Relaxed structures: Pca21 HfO2(210) on R-3m RbHoSe2(10-14)

2 cells of HfO2(210) on 3 of RbHoSe2(10-14), with [001] along [3-2-1-1]; the film is strained by +1.2% and +0.5% in the plane and −0.4% along its normal. The learned potential PET-MAD placed the film on the substrate, for up to three pairs of terminations. DFT then relaxed up to 6 Å on each side of the interface, with the rest of the substrate held and the rest of the film rigid, and the same atoms of each slab alone.

The interface (64 Hf, 18 Ho, 128 O, 18 Rb and 36 Se atoms), relaxed in r2SCAN+rVV10:
264
Lattice="4.1762 9.2543 0 -8.3524 9.2543 0 0 0 50.4" pbc="T T F"
Se 0.002 2.468 7.321
Rb -6.259 8.978 7.31
Rb -2.083 8.978 7.31
Rb 2.094 8.978 7.31
Se -4.175 11.723 7.321
Se 0.001 11.723 7.321
Ho -2.09 4.283 7.808
Se -4.177 6.285 7.77
Se 0 6.285 7.77
Ho -6.266 13.538 7.808
Ho -2.09 13.538 7.808
Se -4.177 15.54 7.77
Rb 0.001 1.654 10.637
Se -2.089 4.351 10.568
Rb -4.176 10.908 10.637
Rb 0.001 10.908 10.637
Se -6.265 13.605 10.568
Se -2.089 13.605 10.568
Ho -4.178 6.362 10.654
Ho -0.002 6.362 10.654
Ho -4.178 15.617 10.654
Se -6.265 8.289 10.863
Se -2.089 8.289 10.863
Se 2.087 8.289 10.863
Se -4.176 6.275 13.565
Se 0 6.275 13.565
Se -4.176 15.529 13.565
Rb -2.088 3.601 13.785
Ho -6.264 8.228 13.785
Ho -2.088 8.228 13.785
Ho 2.088 8.228 13.785
Rb -6.264 12.855 13.785
Rb -2.088 12.855 13.785
Se 0 0.926 14.005
Se -4.176 10.18 14.005
Se 0 10.18 14.005
Se -6.264 8.159 16.651
Se -2.088 8.159 16.651
Se 2.088 8.159 16.651
Ho 0 0.858 16.872
Rb -4.176 5.485 16.872
Rb 0 5.485 16.872
Ho -4.176 10.112 16.872
Ho 0 10.112 16.872
Rb -4.176 14.739 16.872
Se -2.088 2.811 17.092
Se -6.264 12.065 17.092
Se -2.088 12.065 17.092
Se 0.037 0.805 19.74
Se -0.045 10.032 19.779
Se -4.148 10.083 19.757
Ho -2.139 2.717 19.945
Rb 2.109 7.45 19.863
Ho -6.229 11.993 19.949
Ho -2.056 12.076 19.928
Se -0.022 4.712 20.038
Rb -2.175 7.33 20.038
Rb -6.179 7.364 20.017
Se -4.15 14.011 20.129
Se 0.008 13.853 20.178
Ho -0.02 4.704 22.721
Se -6.244 12.124 22.801
Se -1.794 2.564 22.873
Ho -4.29 14.134 22.988
Se 1.851 6.82 23.064
Rb -4.123 9.325 23.074
Rb -0.256 9.404 23.122
Se -2.309 12.018 23.071
Rb -8.128 9.19 23.248
Se -2.367 6.154 23.3
Se -1.906 15.768 23.352
Ho -0.078 13.503 24.211
O -6.054 9.319 25.142
O -4.019 13.953 25.107
O -0.801 7.584 25.344
O 0.886 11.801 25.347
Hf -1.239 2.605 25.656
Hf 1.103 7.23 25.673
Hf -5.379 7.539 25.718
O -0.292 0.828 25.833
Hf -3.195 12.226 25.768
O 1.906 5.382 25.951
O -4.197 5.651 26.023
O -3.47 8.107 25.966
O -1.297 12.757 26.04
O 0.791 3.012 26.101
Hf -2.179 6.415 26.127
O 3.087 7.635 26.145
O -1.145 4.613 26.238
O -2.242 10.375 26.177
O 1.084 9.214 26.347
Hf -6.653 10.503 26.634
Hf -0.293 10.716 26.592
O -4.797 11.515 26.744
Hf -4.551 15.082 26.754
O -2.634 16.012 26.853
O -1.745 2.018 27.538
Hf 0.812 4.487 27.483
O 0.413 6.602 27.545
Hf 2.928 9.146 27.504
O -5.306 8.918 27.633
O -3.218 13.479 27.58
Hf -3.169 9.142 27.743
Hf -0.996 13.852 27.79
O -2.166 7.275 28.063
O -0.107 11.911 28.179
O -1.041 9.539 28.343
O -7.715 9.637 28.282
O -3.21 4.882 28.432
O -5.637 14.243 28.361
O -6.603 11.91 28.483
O -4.498 16.531 28.511
O -5.153 6.407 28.794
Hf -6.659 7.771 28.805
O -3.095 10.98 28.787
Hf -4.585 12.361 28.799
Hf -2.302 3.163 29.124
O -0.512 4.29 29.063
Hf -0.203 7.75 29.093
O 1.588 8.907 29.063
Hf -3.295 6.378 29.847
O -3.599 8.487 29.792
O -1.552 13.118 29.786
Hf -1.231 10.999 29.863
Hf -7.354 10.896 30.146
O -1.021 1.742 30.15
O 1.06 6.384 30.169
Hf -5.266 15.511 30.159
O -6.293 9.05 30.43
O -4.198 13.661 30.428
O -1.379 6.862 30.627
O -5.174 11.319 30.615
O 0.709 11.489 30.627
O -3.086 15.946 30.615
O -2.348 4.52 30.792
O -0.26 9.147 30.792
O 1.183 3.548 31.089
Hf -0.264 4.982 31.087
O 3.271 8.175 31.089
Hf 1.824 9.609 31.087
O -4.602 6.096 31.401
Hf -4.297 9.551 31.389
O -2.514 10.723 31.401
Hf -2.209 14.178 31.389
O -7.709 10.255 32.152
Hf -5.307 12.774 32.167
O -5.62 14.882 32.152
Hf -3.219 17.401 32.167
Hf -3.084 3.454 32.466
Hf -0.996 8.082 32.466
O -3.04 8.187 32.466
O -0.952 12.815 32.466
O 0.042 6.233 32.763
O 2.13 10.86 32.763
O -0.928 3.884 32.923
O 1.16 8.511 32.923
O -5.485 8.682 32.934
O -3.397 13.309 32.934
O -4.366 10.967 33.1
O -2.278 15.594 33.1
O -2.924 5.368 33.397
Hf -4.371 6.802 33.395
O -0.836 9.995 33.397
Hf -2.283 11.43 33.395
Hf -0.051 2.117 33.697
Hf 2.037 6.744 33.697
O -6.62 12.543 33.708
O -4.532 17.17 33.708
Hf -1.061 5.339 34.475
O -1.375 7.448 34.459
Hf 1.027 9.966 34.475
O 0.713 12.075 34.459
Hf -5.102 9.902 34.774
O -7.146 10.008 34.773
Hf -3.014 14.529 34.774
O -5.058 14.635 34.773
O -4.065 8.053 35.07
O -1.977 12.68 35.07
O -5.035 5.704 35.23
O 0.848 5.875 35.242
O -2.947 10.332 35.23
O 2.936 10.502 35.242
O -0.121 3.533 35.408
O 1.967 8.16 35.408
O -4.942 11.815 35.704
Hf -6.39 13.249 35.703
O -2.854 16.442 35.704
Hf -4.302 17.877 35.703
O -2.375 5.109 36.016
Hf -2.07 8.564 36.005
O -0.287 9.736 36.016
Hf 0.019 13.191 36.005
Hf -5.168 7.159 36.783
O -5.481 9.268 36.767
Hf -3.08 11.787 36.783
O -3.393 13.895 36.767
Hf -0.857 2.468 37.081
Hf 1.232 7.095 37.081
O -0.812 7.2 37.081
O 1.276 11.828 37.081
O 0.181 0.619 37.378
O 2.269 5.246 37.378
O 1.299 2.897 37.538
O 3.387 7.525 37.538
O -3.258 7.695 37.55
O -1.17 12.322 37.55
O -4.227 5.353 37.715
O -2.139 9.98 37.715
O -0.699 4.367 38.028
Hf -2.134 5.789 38.019
O 1.389 8.995 38.028
Hf -0.045 10.416 38.019
Hf -6.09 10.434 38.301
Hf -4.002 15.062 38.301
O -4.336 11.605 38.373
O -2.248 16.232 38.373
Hf 1.206 4.398 39.04
Hf 3.294 9.025 39.04
O -1.282 1.815 39.087
O 0.806 6.442 39.087
Hf -2.846 8.816 39.357
O -4.867 9.039 39.376
Hf -0.758 13.443 39.357
O -2.779 13.666 39.376
O -1.861 7.003 39.686
O 0.228 11.63 39.686
O -7.317 9.603 39.792
O -5.229 14.231 39.792
O -2.872 4.677 39.891
O -0.783 9.304 39.891
O -6.212 11.915 40.01
O -4.123 16.542 40.01
Hf -6.273 7.871 40.425
Hf -4.184 12.498 40.425
O -0.078 3.889 40.597
O -5.04 6.015 40.559
O 2.01 8.516 40.597
O -2.952 10.643 40.559
Hf -2.027 2.884 40.712
Hf 0.061 7.511 40.712
O -3.367 8.106 41.377
O -1.279 12.733 41.377
Hf -2.918 6.03 41.575
Hf -0.83 10.658 41.575
O -0.651 1.373 41.723
O 1.437 6 41.723
Hf -6.946 10.996 41.693
Hf -4.858 15.623 41.693
O -5.923 9.274 42.025
O -3.835 13.901 42.025
O -1.035 6.549 42.123
O 1.053 11.176 42.123
O -4.877 11.552 42.11
O -2.789 16.179 42.11
Hf -3.844 9.86 42.242
Hf -1.756 14.487 42.242
O -1.943 4.247 42.304
O 0.145 8.874 42.304
Hf 0.025 4.702 42.392
Hf 2.113 9.329 42.392
O 1.013 3.15 43.064
O -4.234 5.744 43.057
O 3.101 7.778 43.064
O -2.146 10.371 43.057

The strained slab of Pca21 HfO2(210) alone (64 Hf and 128 O atoms), relaxed in r2SCAN+rVV10:
192
Lattice="4.1762 9.2543 0 -8.3524 9.2543 0 0 0 32" pbc="T T F"
O -0.998 6.823 7.036
O -6.004 9.29 7.031
O 1.091 11.45 7.036
O -3.916 13.917 7.031
Hf -1.26 2.495 7.679
Hf 0.828 7.122 7.679
O -0.294 0.73 7.785
O 1.794 5.357 7.785
Hf -5.244 7.697 7.854
Hf -3.155 12.325 7.855
O 0.831 2.94 7.958
O 2.919 7.568 7.958
O -3.296 8.075 7.981
O -1.207 12.703 7.981
O -4.281 5.768 8.069
O -2.193 10.395 8.069
O -1.223 4.402 8.378
Hf -2.316 6.176 8.397
O 0.865 9.029 8.378
Hf -0.228 10.804 8.398
Hf -6.663 10.454 8.515
Hf -4.575 15.081 8.515
O -4.789 11.498 8.713
O -2.701 16.125 8.713
Hf 0.819 4.394 9.371
Hf 2.907 9.021 9.371
O 0.29 6.511 9.486
O -5.264 8.888 9.535
O 2.379 11.138 9.486
O -3.176 13.515 9.535
Hf -3.039 9.217 9.657
Hf -0.951 13.845 9.657
O -2.12 7.323 10.083
O -0.032 11.95 10.083
O -7.723 9.593 10.194
O -5.635 14.22 10.194
O -3.123 4.965 10.294
O -1.035 9.592 10.294
O -6.631 11.884 10.393
O -4.543 16.511 10.393
O -5.161 6.42 10.704
Hf -6.707 7.742 10.722
O -3.073 11.047 10.704
Hf -4.618 12.369 10.722
Hf -2.276 3.164 11.04
O -0.479 4.239 11.004
Hf -0.188 7.791 11.04
O 1.61 8.867 11.004
O -3.595 8.516 11.715
O -1.507 13.143 11.715
Hf -3.309 6.423 11.784
Hf -1.221 11.05 11.784
O -1.027 1.745 12.072
O 1.061 6.373 12.072
Hf -7.365 10.883 12.059
Hf -5.277 15.51 12.059
O -6.296 9.045 12.336
O -4.208 13.672 12.336
O -1.376 6.863 12.544
O -5.171 11.32 12.532
O 0.712 11.49 12.544
O -3.083 15.947 12.532
O -2.345 4.521 12.71
O -0.257 9.148 12.71
O 1.186 3.549 13.006
Hf -0.261 4.983 13.004
O 3.274 8.176 13.006
Hf 1.827 9.611 13.004
O -4.599 6.097 13.318
Hf -4.294 9.552 13.307
O -2.511 10.724 13.318
Hf -2.206 14.18 13.307
O -7.705 10.256 14.069
Hf -5.304 12.775 14.085
O -5.617 14.883 14.069
Hf -3.216 17.402 14.085
Hf -3.081 3.456 14.383
Hf -0.992 8.083 14.383
O -3.036 8.188 14.383
O -0.948 12.816 14.383
O 0.045 6.234 14.68
O 2.133 10.861 14.68
O -0.925 3.885 14.84
O 1.163 8.513 14.84
O -5.482 8.683 14.851
O -3.394 13.31 14.851
O -4.363 10.968 15.017
O -2.275 15.595 15.017
O -2.921 5.369 15.314
Hf -4.368 6.803 15.312
O -0.833 9.996 15.314
Hf -2.28 11.431 15.312
Hf -0.048 2.118 15.614
Hf 2.04 6.745 15.614
O -6.617 12.544 15.625
O -4.529 17.171 15.625
Hf -1.058 5.34 16.392
O -1.372 7.449 16.377
Hf 1.03 9.967 16.392
O 0.716 12.076 16.377
Hf -5.099 9.903 16.691
O -7.143 10.009 16.691
Hf -3.011 14.53 16.691
O -5.055 14.636 16.691
O -4.062 8.054 16.988
O -1.974 12.681 16.988
O -5.032 5.705 17.148
O -2.943 10.333 17.148
O 0.851 5.876 17.159
O 2.939 10.503 17.159
O -0.118 3.534 17.325
O 1.97 8.161 17.325
O -4.939 11.816 17.622
Hf -6.386 13.251 17.62
O -2.851 16.443 17.622
Hf -4.298 17.878 17.62
O -2.372 5.11 17.933
Hf -2.066 8.565 17.922
O -0.284 9.737 17.933
Hf 0.022 13.193 17.922
Hf -5.165 7.16 18.7
O -5.478 9.269 18.684
Hf -3.077 11.788 18.7
O -3.39 13.896 18.684
Hf -0.854 2.469 18.998
Hf 1.235 7.096 18.998
O -0.809 7.202 18.998
O 1.279 11.829 18.998
O 0.184 0.62 19.295
O 2.272 5.247 19.295
O 1.302 2.898 19.455
O 3.39 7.526 19.455
O -3.255 7.696 19.467
O -1.167 12.323 19.467
O -4.224 5.354 19.632
O -2.136 9.981 19.632
O -0.696 4.369 19.945
Hf -2.131 5.79 19.936
O 1.392 8.996 19.945
Hf -0.042 10.417 19.936
Hf -6.087 10.435 20.219
Hf -3.999 15.063 20.219
O -4.333 11.606 20.291
O -2.245 16.233 20.291
O -1.279 1.816 21.004
Hf 1.209 4.399 20.958
O 0.809 6.443 21.004
Hf 3.297 9.027 20.958
Hf -2.843 8.817 21.274
O -4.864 9.04 21.293
Hf -0.755 13.444 21.274
O -2.776 13.667 21.293
O -1.858 7.004 21.603
O 0.231 11.631 21.603
O -7.314 9.605 21.709
O -5.226 14.232 21.709
O -2.869 4.678 21.808
O -0.78 9.305 21.808
O -6.208 11.916 21.927
O -4.12 16.543 21.927
Hf -6.269 7.872 22.343
Hf -4.181 12.499 22.343
O -0.075 3.89 22.514
O -5.037 6.016 22.476
O 2.014 8.517 22.514
O -2.949 10.644 22.476
Hf -2.024 2.885 22.629
Hf 0.065 7.512 22.629
O -3.364 8.107 23.294
O -1.276 12.735 23.294
Hf -2.915 6.032 23.492
Hf -0.827 10.659 23.492
O -0.648 1.374 23.64
O 1.44 6.001 23.64
Hf -6.943 10.997 23.61
Hf -4.855 15.625 23.61
O -5.92 9.275 23.943
O -3.832 13.902 23.943
O -1.032 6.55 24.04
O 1.056 11.177 24.04
O -4.874 11.553 24.027
O -2.786 16.18 24.027
O -1.94 4.248 24.221
O 0.148 8.875 24.221
Hf -3.841 9.861 24.159
Hf -1.753 14.488 24.159
Hf 0.028 4.703 24.309
Hf 2.116 9.33 24.309
O 1.016 3.152 24.982
O -4.231 5.745 24.974
O 3.104 7.779 24.982
O -2.143 10.372 24.974
